Relaxed surfaces of ThSnSeIN (P4/nmm)

Miller indices refer to the conventional cell with roughly a = 4.1 Å, c = 16.3 Å. A slab's termination, or an adsorbate's site, needn't be the most stable one. Unless it was free, the lattice is the bulk crystal's, which may come from another functional.

A (001) slab (2 I, 2 N, 2 Se, 2 Sn and 2 Th atoms), relaxed in r2SCAN with the first 2 atoms held:
10
Lattice="4.1817 0 0 0 4.1817 0 0 0 28.5587" pbc="T T F"
I 3.136 3.136 14.561
Th 1.045 1.045 16.546
Sn 1.045 1.045 7.678
Se 3.136 3.136 7.834
Se 1.045 1.045 10.389
Sn 3.136 3.136 10.537
N 3.136 1.045 17.655
N 1.045 3.136 17.655
Th 3.136 3.136 18.764
I 1.045 1.045 20.753

A (118) slab (14 I, 14 N, 14 Se, 14 Sn and 14 Th atoms), relaxed in r2SCAN:
70
Lattice="5.9138 0 0 0 29.0728 0 0 0 30.9685" pbc="T T F"
I 5.862 6.466 7.787
Sn 2.949 22.443 9.174
Se 0.011 22.542 9.162
Th 2.747 7.623 9.344
I 2.92 4.149 9.519
N 1.484 9.283 9.573
Sn 0 20.146 10.672
Se 2.964 20.197 10.869
N 4.436 7.329 11.043
Th 5.884 5.371 11.087
I 5.898 1.855 11.246
N 1.479 7.133 11.19
Th 0.216 9.043 11.225
Se 2.968 24.067 11.28
Sn 5.906 24.023 11.375
Sn 2.959 17.543 12.592
Se 0.003 17.662 12.729
Th 2.944 3.058 12.843
I 3.01 10.227 12.774
N 1.479 4.878 12.883
N 4.436 4.918 12.853
Th 2.989 6.739 12.909
Se 0.007 21.677 12.945
I 2.945 28.597 12.986
Sn 2.96 21.824 13.072
Sn 5.912 15.104 14.268
I 0.037 7.911 14.518
Se 2.956 15.233 14.483
Th 5.911 0.732 14.583
N 1.479 2.564 14.618
N 4.436 2.574 14.61
Th 0.014 4.406 14.641
Se 2.959 19.126 14.723
I 5.897 26.267 14.737
Sn 0.001 19.197 14.909
Sn 2.956 12.686 16.059
I 2.974 5.616 16.232
Se 5.911 12.757 16.245
Th 2.943 27.477 16.328
N 1.478 0.246 16.351
N 4.435 0.236 16.358
Th 2.96 2.078 16.385
Se 0.001 16.65 16.486
I 2.92 23.972 16.451
Sn 2.958 16.779 16.701
Sn 5.911 10.059 17.897
I 0.012 3.286 17.983
Se 2.95 10.206 18.024
Th 5.881 25.144 18.059
N 1.478 27.005 18.086
N 4.434 26.965 18.116
Th 0.013 28.826 18.125
Se 2.954 14.221 18.24
I 5.86 21.656 18.194
Sn 5.912 14.34 18.376
Sn 2.964 7.86 19.594
I 2.972 0.955 19.723
Se 5.902 7.816 19.688
Th 2.741 22.84 19.744
N 1.478 24.75 19.778
N 4.435 24.554 19.925
Th 2.987 26.513 19.882
Se 5.907 11.686 20.099
Sn 2.957 11.737 20.297
N 1.473 22.6 21.396
I 0.037 27.734 21.45
Th 0.21 24.26 21.625
Se 2.946 9.341 21.806
Sn 0.008 9.44 21.795
I 3.008 25.417 23.181

A (103) slab (8 I, 8 N, 8 Se, 8 Sn and 8 Th atoms), relaxed in r2SCAN:
40
Lattice="4.1817 0 0 0 21.0485 0 0 0 28.9503" pbc="T T F"
Se 1.045 4.944 7.245
I 1.045 13.109 8.275
Th 3.136 15.874 8.331
Sn 3.136 3.744 8.69
N 1.045 16.499 8.828
Sn 1.045 7.009 8.905
Se 3.136 5.94 10.41
N 3.136 15.469 10.476
I 3.136 18.99 10.548
Se 1.045 2.543 11.007
Th 1.045 16.456 11.135
Th 3.136 13.331 11.394
I 1.045 10.523 11.667
N 1.045 14.21 12.061
Sn 3.136 1.36 12.54
Sn 1.045 4.637 12.705
N 3.136 12.966 13.683
I 3.136 16.662 14.019
Se 3.136 3.519 14.259
Th 1.045 13.858 14.361
Th 3.136 10.793 14.589
Se 1.045 0.083 14.692
I 1.045 7.989 14.931
N 1.045 11.685 15.267
Sn 3.136 20.014 16.245
Sn 1.045 2.243 16.41
N 3.136 10.441 16.89
I 3.136 14.128 17.283
Th 1.045 11.32 17.556
Th 3.136 8.194 17.815
Se 3.136 1.059 17.943
I 1.045 5.661 18.402
N 1.045 9.182 18.474
Se 1.045 18.711 18.54
Sn 3.136 17.642 20.046
N 3.136 8.152 20.122
Sn 1.045 20.906 20.261
Th 1.045 8.777 20.619
I 3.136 11.542 20.675
Se 3.136 19.707 21.706

A (102) slab (6 I, 6 N, 6 Se, 6 Sn and 6 Th atoms), relaxed in r2SCAN with the first 10 atoms held:
30
Lattice="4.1817 0 0 0 18.8575 0 0 0 26.164" pbc="T T F"
Se 1.045 4.069 11.558
I 3.136 18.385 11.643
N 3.136 14.685 12.145
Th 1.045 15.679 12.637
Sn 1.045 6.506 12.763
Sn 3.136 3.079 13.401
Th 3.136 12.763 13.527
N 1.045 13.757 14.019
I 1.045 10.057 14.521
Se 3.136 5.515 14.606
Se 1.045 5.499 7.447
I 3.136 0.88 7.781
N 3.136 16.375 8.549
Sn 1.045 7.852 8.608
Th 1.045 17.389 8.886
Sn 3.136 4.62 9.128
Th 3.136 14.566 9.841
Se 3.136 7.2 10.343
N 1.045 15.535 10.325
I 1.045 11.868 10.628
I 3.136 16.574 15.536
Se 1.045 2.384 15.821
N 3.136 12.907 15.839
Th 1.045 13.876 16.323
Sn 1.045 4.964 17.036
Th 3.136 11.053 17.278
Sn 3.136 1.732 17.556
N 1.045 12.068 17.615
I 1.045 8.704 18.383
Se 3.136 4.086 18.717
